Relaxed point defects in Ca2MgO3 (P-3m1)

Each is one defect in a periodic cell, named by the atoms that it adds and removes. Nearby atoms may have rearranged, and its site needn't be the most stable one. Unless it was free, the lattice is the bulk crystal's, which may come from another functional.

C in place of one O atom (CCa18Mg9O26, charge +2, atomic moments summing to 1.1 μB), loosely relaxed in r2SCAN:
54
Lattice="-9.7709 0 0 -4.8854 -8.4618 0 -4.8854 2.8206 7.999" pbc="T T T"
Mg -14.653 -8.46 0
Mg -4.888 -3.001 0.05
Mg -11.377 -2.81 0.013
Mg -8.155 -2.807 0.014
Mg -2.855 -0.007 0.008
O -4.883 0.098 0.301
O -13.04 -7.509 1.203
O -6.495 -7.511 1.203
O -8.182 -4.751 1.158
O -11.356 -4.75 1.158
O -4.883 -4.706 1.193
O -9.767 -1.869 1.158
O -6.604 -1.908 1.189
O -3.158 -1.901 1.189
Ca -4.883 -1.004 2.546
Ca -14.654 -6.568 2.617
Ca -12.999 -3.753 2.589
Ca -6.537 -3.754 2.591
Ca -9.769 -3.75 2.58
Ca -11.359 -0.95 2.632
Ca -8.175 -0.949 2.629
Ca -11.477 -6.524 2.663
Ca -8.059 -6.526 2.664
O -9.768 -5.657 3.943
O -6.499 0.027 3.95
O -16.279 -5.63 4.034
O -13.029 -5.63 4.034
O -11.389 -2.815 4.011
O -8.147 -2.813 4.011
O -4.883 -2.792 3.972
O -3.263 0.027 3.951
O -9.768 0.041 4.073
Ca -11.374 -4.664 5.402
Ca -8.164 -4.662 5.398
Ca -14.654 -4.596 5.405
Ca -9.768 -1.877 5.43
Ca -13.005 -1.848 5.391
Ca -6.531 -1.849 5.393
Ca -11.425 0.94 5.425
Ca -8.111 0.94 5.425
Ca -4.882 0.947 5.378
O -14.653 -0.902 6.803
O -13.08 1.901 6.815
O -6.456 1.899 6.815
O -9.768 -3.758 6.86
O -16.313 -3.724 6.852
O -12.995 -3.719 6.852
O -11.391 -0.923 6.851
O -8.145 -0.923 6.852
C -9.769 2.088 7.251
Mg -14.65 -2.608 7.885
Mg -16.68 -5.629 7.994
Mg -11.405 -2.806 7.997
Mg -8.135 -2.802 7.998

C in place of one O atom (CCa18Mg9O26, charge +4), loosely relaxed in r2SCAN:
54
Lattice="-9.7709 0 0 -4.8854 -8.4618 0 -4.8854 2.8206 7.999" pbc="T T T"
Mg -6.501 -5.624 0.003
Mg -8.357 -3.067 0.016
Mg -4.669 -3.081 0
Mg -7.955 -8.324 0.087
Mg -5.015 -8.329 0.095
Mg -11.435 -7.836 0.127
O -6.502 -1.918 0.946
O -3.304 -1.843 1.045
O -9.768 -7.503 1.113
O -11.391 -4.693 1.138
O -9.732 -1.865 1.091
O -13.03 -7.472 1.168
O -6.499 -7.483 1.209
O -8.144 -4.701 1.159
O -4.868 -4.697 1.159
Ca -8.148 -6.551 2.591
Ca -14.626 -6.547 2.595
Ca -9.777 -3.752 2.59
Ca -6.505 -3.817 2.602
Ca -12.992 -3.748 2.579
Ca -11.381 -0.978 2.55
Ca -8.165 -0.919 2.566
Ca -4.834 -0.909 2.559
Ca -11.388 -6.496 2.653
O -8.107 -2.815 3.941
O -4.888 -2.799 3.925
O -6.485 0.023 3.943
O -9.726 -5.637 4.049
O -11.388 -2.807 3.981
O -9.711 -0.006 3.974
O -3.26 -0.003 3.971
O -16.258 -5.659 4.054
O -13.04 -5.631 4.054
Ca -11.363 0.816 5.201
Ca -14.636 -4.579 5.33
Ca -8.041 0.914 5.341
Ca -11.379 -4.678 5.423
Ca -8.112 -4.632 5.362
Ca -13.018 -1.906 5.378
Ca -9.748 -1.913 5.377
Ca -6.501 -1.851 5.358
Ca -4.903 0.925 5.361
O -13.032 -3.795 6.848
O -9.722 -3.794 6.849
O -16.262 -3.679 6.769
O -11.403 -0.951 6.834
O -14.648 -0.923 6.786
O -8.132 -0.921 6.781
O -6.484 1.914 6.838
O -12.403 1.699 7.133
C -11.26 1.234 7.677
Mg -14.628 -2.764 7.973
Mg -8.16 -2.749 7.988
Mg -6.499 0.019 7.967

C in place of one O atom (CCa18Mg9O26, charge +1, atomic moments summing to 0.6 μB), loosely relaxed in r2SCAN:
54
Lattice="-9.7709 0 0 -4.8854 -8.4618 0 -4.8854 2.8206 7.999" pbc="T T T"
Mg -11.376 -2.817 0.02
Mg -8.157 -2.814 0.021
Mg -4.88 -2.944 0.053
O -9.769 -8.216 0.477
O -13.037 -7.528 1.184
O -6.5 -7.531 1.183
O -11.353 -4.757 1.163
O -8.184 -4.756 1.163
O -4.882 -4.707 1.185
O -9.767 -1.883 1.177
O -6.611 -1.942 1.213
O -3.152 -1.939 1.216
Ca -4.884 -1.004 2.513
Ca -14.654 -6.574 2.604
Ca -11.461 -6.558 2.618
Ca -8.073 -6.558 2.617
Ca -13.006 -3.77 2.601
Ca -9.769 -3.757 2.581
Ca -6.53 -3.77 2.6
Ca -11.366 -0.951 2.626
Ca -8.167 -0.949 2.623
O -9.768 -5.667 3.936
O -6.496 0.026 3.947
O -3.267 0.027 3.946
O -16.283 -5.643 4.015
O -13.025 -5.642 4.015
O -11.38 -2.819 4.01
O -8.155 -2.817 4.009
O -4.883 -2.8 3.977
O -9.768 0.041 4.07
Ca -11.386 -4.675 5.409
Ca -8.152 -4.673 5.406
Ca -9.767 -1.874 5.437
Ca -13.01 -1.842 5.379
Ca -6.525 -1.844 5.38
Ca -4.882 0.942 5.379
Ca -14.653 -4.617 5.451
Ca -11.412 0.975 5.466
Ca -8.125 0.974 5.464
O -9.769 -3.754 6.843
O -16.33 -3.665 6.821
O -12.978 -3.663 6.819
O -14.653 -0.905 6.81
O -11.389 -0.913 6.845
O -8.143 -0.913 6.846
O -13.112 1.892 6.826
O -6.427 1.89 6.825
C -9.772 2.192 7.235
Mg -14.652 -2.646 7.874
Mg -11.408 -2.805 7.981
Mg -8.13 -2.803 7.981
Mg -14.655 2.81 7.991
Mg -11.714 2.786 7.979
Mg -7.824 2.765 7.99

C in place of one O atom (CCa18Mg9O26, charge +3, atomic moments summing to 0.6 μB), loosely relaxed in r2SCAN:
54
Lattice="-9.7709 0 0 -4.8854 -8.4618 0 -4.8854 2.8206 7.999" pbc="T T T"
Mg -4.942 -8.38 0.079
Mg -7.939 -8.329 0.096
Mg -11.341 -7.752 0.152
O -6.576 -2.001 0.865
O -3.322 -1.815 1.044
O -11.401 -4.674 1.145
O -9.758 -1.868 1.134
O -12.988 -7.454 1.182
O -6.463 -7.495 1.197
O -9.721 -7.423 1.181
O -8.137 -4.705 1.151
O -4.87 -4.71 1.16
Ca -8.136 -0.927 2.543
Ca -4.858 -0.901 2.539
Ca -14.614 -6.56 2.605
Ca -8.115 -6.546 2.612
Ca -9.766 -3.754 2.588
Ca -6.507 -3.803 2.581
Ca -13.009 -3.731 2.562
Ca -11.379 -0.969 2.563
Ca -11.367 -6.471 2.688
O -8.089 -2.833 3.945
O -4.895 -2.803 3.925
O -16.24 -5.663 4.05
O -11.389 -2.828 3.963
O -9.701 -0.02 3.976
O -6.475 0.04 3.963
O -3.26 -0.022 3.963
O -13.033 -5.623 4.06
O -9.709 -5.635 4.065
Ca -14.646 -4.599 5.338
Ca -11.372 0.797 5.257
Ca -8.044 0.913 5.345
Ca -11.365 -4.685 5.432
Ca -8.087 -4.675 5.397
Ca -13.006 -1.921 5.371
Ca -9.734 -1.945 5.359
Ca -6.497 -1.834 5.357
Ca -4.838 0.93 5.414
O -13.038 -3.826 6.847
O -16.251 -3.625 6.77
O -11.357 -1.095 6.78
O -14.64 -0.95 6.804
O -8.166 -0.906 6.799
O -6.484 1.897 6.836
O -9.698 -3.82 6.854
O -12.68 1.58 7.017
C -11.397 1.52 7.667
Mg -11.366 -2.834 7.978
Mg -14.592 -2.723 7.988
Mg -8.165 -2.729 7.99
Mg -9.73 -0.263 7.964
Mg -13.165 -0.222 7.987
Mg -6.52 0.029 7.975

C in place of one O atom (CCa18Mg9O26, charge -1, atomic moments summing to 0.5 μB), loosely relaxed in r2SCAN:
54
Lattice="-9.7709 0 0 -4.8854 -8.4618 0 -4.8854 2.8206 7.999" pbc="T T T"
Mg -9.767 -5.631 0.012
Mg -11.39 -2.825 0.009
Mg -8.15 -2.825 0.012
O -13.028 -7.52 1.154
O -9.765 -7.462 1.202
O -6.507 -7.519 1.153
O -11.391 -4.696 1.183
O -8.145 -4.7 1.182
O -4.884 -4.705 1.153
O -9.769 -1.887 1.182
O -6.564 -1.914 1.204
O -3.206 -1.905 1.2
Ca -4.883 -0.939 2.522
Ca -14.653 -6.581 2.59
Ca -11.396 -6.582 2.584
Ca -8.139 -6.582 2.586
Ca -13.027 -3.759 2.584
Ca -9.769 -3.76 2.59
Ca -6.512 -3.762 2.587
Ca -11.398 -0.938 2.585
Ca -8.14 -0.94 2.585
O -13.015 -5.635 3.978
O -9.767 -5.634 4.005
O -6.518 -5.637 3.982
O -11.39 -2.824 4.005
O -8.145 -2.825 4.006
O -4.883 -2.804 3.97
O -9.769 -0.01 3.979
O -6.497 -0.008 3.97
O -3.268 -0.008 3.971
Ca -14.65 -4.676 5.433
Ca -11.402 -4.706 5.421
Ca -8.13 -4.707 5.423
Ca -13.033 -1.875 5.397
Ca -9.767 -1.872 5.421
Ca -6.5 -1.876 5.396
Ca -11.416 0.927 5.433
Ca -8.115 0.926 5.43
Ca -4.881 0.929 5.395
O -9.767 -3.76 6.823
O -16.308 -3.693 6.835
O -12.998 -3.693 6.833
O -11.442 -0.997 6.834
O -8.094 -0.998 6.834
O -14.653 -0.939 6.834
O -13.098 1.868 6.835
O -6.439 1.871 6.834
C -9.769 1.88 6.858
Mg -16.329 -5.615 7.958
Mg -12.979 -5.615 7.958
Mg -11.412 -2.813 7.977
Mg -8.123 -2.811 7.977
Mg -9.775 -0.054 7.957
Mg -4.883 2.802 7.977

C in place of one O atom (CCa48Mg24O71, charge -2), relaxed in r2SCAN:
144
Lattice="4.8854 8.4618 -7.999 4.8854 8.4618 7.999 9.7709 -5.6412 -7.999" pbc="T T T"
Ca 13.026 1.887 -13.415
Ca 14.656 4.701 -13.376
O 12.986 5.666 -12.068
O 11.361 2.802 -12.033
Ca 11.39 0.944 -10.587
Ca 9.765 3.749 -10.586
Ca 13.03 3.764 -10.56
Ca 8.149 6.576 -10.578
Ca 11.435 6.561 -10.562
Ca 14.655 6.578 -10.558
O 11.385 -0.96 -9.168
O 12.959 1.793 -9.15
O 9.752 1.868 -9.161
O 8.114 4.696 -9.168
O 11.285 4.683 -9.153
C 14.654 4.702 -9.201
O 6.514 7.523 -9.169
O 9.764 7.526 -9.167
O 12.987 7.629 -9.153
O 16.325 7.627 -9.151
Mg 11.391 -2.821 -8.002
Mg 9.771 -0.005 -8
Mg 13.016 0.005 -8.008
Mg 8.139 2.817 -8.004
Mg 11.401 2.82 -7.996
Mg 14.649 2.854 -8.043
Mg 6.504 5.636 -8.007
Mg 9.768 5.625 -8.011
Mg 13.054 5.627 -8.044
Mg 16.254 5.62 -8.041
Mg 8.141 8.463 -8.009
Mg 11.412 8.473 -8.011
Mg 14.661 8.459 -7.997
Mg 17.903 8.468 -8.008
O 4.885 6.578 -6.853
O 8.141 6.576 -6.853
O 6.513 9.403 -6.854
O 9.774 9.406 -6.853
O 9.767 -1.886 -6.846
O 8.138 0.942 -6.842
O 11.378 0.923 -6.833
O 6.506 3.758 -6.835
O 9.736 3.757 -6.828
O 11.391 6.586 -6.841
O 13.013 9.434 -6.829
O 16.289 9.428 -6.833
O 12.943 3.706 -6.75
O 14.66 6.681 -6.749
Ca 14.657 4.7 -5.479
Ca 8.147 -0.938 -5.415
Ca 11.392 -0.941 -5.416
Ca 6.518 1.88 -5.416
Ca 9.774 1.886 -5.424
Ca 13.025 1.868 -5.418
Ca 4.881 4.711 -5.418
Ca 8.137 4.707 -5.423
Ca 11.394 4.704 -5.424
Ca 6.515 7.527 -5.422
Ca 9.776 7.519 -5.436
Ca 13.023 7.525 -5.424
Ca 16.293 7.529 -5.418
Ca 8.138 10.339 -5.422
Ca 11.39 10.344 -5.422
Ca 14.652 10.337 -5.425
O 4.887 8.417 -4.069
O 6.553 11.304 -4.07
O 6.515 0.007 -3.995
O 9.768 0.042 -4.034
O 4.895 2.828 -3.991
O 8.138 2.838 -4.005
O 11.394 2.829 -3.99
O 3.264 5.643 -3.99
O 6.513 5.643 -4.004
O 9.772 5.64 -4.001
O 13.028 5.641 -4.001
O 8.178 8.442 -4.044
O 11.401 8.462 -4
O 14.647 8.462 -3.99
O 9.769 11.283 -4.004
O 13.01 11.277 -4.005
O 14.651 14.1 -3.995
Ca 4.894 0.937 -2.578
Ca 11.392 0.947 -2.588
Ca 8.15 0.951 -2.586
Ca 3.257 3.77 -2.581
Ca 6.514 3.779 -2.58
Ca 9.772 3.764 -2.582
Ca 13.032 3.763 -2.596
Ca 4.887 6.628 -2.563
Ca 8.147 6.589 -2.59
Ca 11.402 6.58 -2.585
Ca 14.657 6.578 -2.596
Ca 6.51 9.404 -2.56
Ca 9.767 9.395 -2.589
Ca 13.026 9.4 -2.582
Ca 8.101 12.199 -2.562
Ca 11.383 12.214 -2.58
O 3.256 1.881 -1.171
O 6.505 1.908 -1.168
O 9.773 1.905 -1.162
O 13.038 1.904 -1.17
O 4.884 4.698 -1.17
O 8.156 4.692 -1.164
O 11.405 4.704 -1.167
O 14.657 4.701 -1.173
O 9.79 7.511 -1.164
O 13.028 7.516 -1.167
O 11.414 10.336 -1.163
O 9.773 13.167 -1.169
O 6.586 7.436 -1.147
O 8.252 10.323 -1.146
Mg 4.885 2.832 -0.007
Mg 8.144 2.825 -0.005
Mg 11.404 2.823 -0.001
Mg 14.653 2.829 -0.003
Mg 9.773 5.644 0.003
Mg 13.033 5.638 0.005
Mg 6.523 5.65 -0.006
Mg 8.141 8.462 0.01
Mg 11.399 8.459 0.004
Mg 9.768 11.27 -0.006
O 3.259 3.763 1.146
O 6.513 3.77 1.164
O 9.767 3.763 1.158
O 13.03 3.766 1.153
O 4.887 6.567 1.17
O 8.168 6.56 1.181
O 11.401 6.581 1.156
O 9.802 9.39 1.182
O 8.156 12.228 1.17
O 6.603 9.353 1.255
Ca 4.875 4.701 2.581
Ca 8.144 4.698 2.583
Ca 11.4 4.696 2.583
Ca 6.518 7.511 2.583
Ca 9.779 7.517 2.592
Ca 8.155 10.344 2.584
O 3.259 5.635 4.009
O 6.512 5.63 4.007
O 4.888 8.46 4
O 8.154 8.455 4.018
O 6.517 11.281 4.001
Ca 4.878 6.577 5.418
Ca 6.515 9.402 5.404

C in place of one O atom (CCa48Mg24O71, atomic moments summing to 1.1 μB), relaxed in r2SCAN:
144
Lattice="4.8854 8.4618 -7.999 4.8854 8.4618 7.999 9.7709 -5.6412 -7.999" pbc="T T T"
Ca 13.027 1.881 -13.419
Ca 14.652 4.703 -13.406
O 13.027 0.003 -11.994
O 11.384 2.819 -12.003
O 14.651 2.824 -11.993
O 16.28 5.644 -11.994
O 13.012 5.65 -12.014
Ca 11.393 0.935 -10.573
Ca 9.747 3.761 -10.577
Ca 12.966 3.756 -10.605
Ca 8.137 6.584 -10.571
Ca 11.391 6.587 -10.582
Ca 14.631 6.636 -10.604
O 11.396 -0.943 -9.159
O 9.77 1.879 -9.159
O 13.03 1.873 -9.158
O 8.122 4.701 -9.158
O 11.323 4.707 -9.159
O 6.507 7.524 -9.157
O 9.759 7.528 -9.159
O 16.293 7.525 -9.158
O 12.984 7.584 -9.16
C 14.595 4.739 -9.096
Mg 9.768 -5.637 -7.998
Mg 11.394 -2.821 -7.998
Mg 9.769 -0.001 -7.997
Mg 13.021 -0.009 -7.998
Mg 8.141 2.821 -7.996
Mg 11.395 2.827 -7.994
Mg 6.508 5.642 -7.997
Mg 9.741 5.64 -8.002
Mg 12.901 5.713 -8.021
Mg 8.136 8.465 -8
Mg 11.386 8.488 -8.002
Mg 14.65 8.461 -7.995
Mg 17.917 8.472 -7.998
O 9.769 -1.881 -6.834
O 8.142 0.942 -6.836
O 11.398 0.935 -6.833
O 13.01 3.741 -6.829
O 6.511 3.76 -6.833
O 9.759 3.76 -6.827
O 4.882 6.582 -6.836
O 8.136 6.582 -6.839
O 11.387 6.588 -6.84
O 14.664 6.605 -6.828
O 6.511 9.403 -6.834
O 9.767 9.406 -6.838
O 13.022 9.412 -6.828
O 16.288 9.406 -6.833
Ca 14.656 4.701 -5.457
Ca 8.135 -0.935 -5.426
Ca 11.398 -0.941 -5.419
Ca 6.516 1.882 -5.413
Ca 9.769 1.882 -5.418
Ca 13.026 1.877 -5.411
Ca 4.885 4.701 -5.413
Ca 8.139 4.703 -5.416
Ca 11.397 4.698 -5.415
Ca 6.51 7.52 -5.422
Ca 9.773 7.52 -5.421
Ca 13.029 7.525 -5.416
Ca 16.286 7.524 -5.412
Ca 8.142 10.346 -5.422
Ca 11.395 10.344 -5.416
Ca 14.653 10.342 -5.418
O 6.51 0.005 -3.998
O 9.765 0.013 -4.004
O 13.024 -0.001 -3.995
O 4.887 2.824 -3.991
O 8.14 2.83 -3.999
O 11.401 2.821 -3.996
O 6.513 5.648 -3.997
O 9.774 5.638 -3.998
O 13.03 5.64 -4.005
O 8.155 8.454 -4.007
O 11.404 8.46 -3.998
O 14.657 8.46 -3.996
O 9.765 11.28 -3.997
O 13.017 11.279 -3.999
Ca 4.881 0.943 -2.572
Ca 11.401 0.948 -2.574
Ca 8.131 0.96 -2.578
Ca 3.255 3.763 -2.576
Ca 6.51 3.768 -2.577
Ca 9.773 3.759 -2.578
Ca 13.03 3.763 -2.583
Ca 4.884 6.589 -2.581
Ca 8.151 6.571 -2.578
Ca 11.402 6.58 -2.58
Ca 14.656 6.579 -2.583
Ca 6.563 9.375 -2.598
Ca 9.785 9.399 -2.578
Ca 13.031 9.401 -2.578
Ca 8.135 12.22 -2.58
Ca 11.391 12.223 -2.577
O 3.251 1.885 -1.159
O 6.503 1.898 -1.159
O 9.772 1.883 -1.16
O 13.028 1.885 -1.161
O 4.882 4.704 -1.158
O 8.148 4.695 -1.161
O 11.401 4.701 -1.162
O 14.654 4.702 -1.163
O 6.532 7.489 -1.152
O 9.776 7.519 -1.161
O 13.028 7.52 -1.162
O 8.183 10.343 -1.153
O 11.408 10.341 -1.16
O 9.767 13.165 -1.158
Mg 4.882 2.826 0.002
Mg 8.141 2.821 0.002
Mg 11.399 2.822 0.001
Mg 6.527 5.623 0.003
Mg 9.773 5.639 0.003
Mg 13.028 5.641 0
Mg 4.927 8.348 0.03
Mg 8.156 8.454 0.013
Mg 11.402 8.461 0.003
Mg 6.633 11.299 0.028
Mg 9.793 11.28 0.003
O 3.254 3.763 1.162
O 6.513 3.764 1.166
O 9.769 3.76 1.164
O 13.026 3.762 1.165
O 4.893 6.57 1.168
O 8.149 6.572 1.171
O 11.399 6.581 1.161
O 6.557 9.377 1.199
O 9.782 9.4 1.172
O 8.156 12.221 1.167
Ca 4.885 4.701 2.586
Ca 8.142 4.698 2.586
Ca 11.391 4.704 2.573
Ca 6.524 7.513 2.601
Ca 9.773 7.52 2.585
Ca 8.155 10.337 2.601
O 6.511 5.638 4.008
O 9.764 5.642 4.001
O 4.886 8.462 3.999
O 8.145 8.46 4.012
O 6.514 11.282 3.999
Ca 4.882 6.582 5.424
Ca 6.511 9.404 5.422
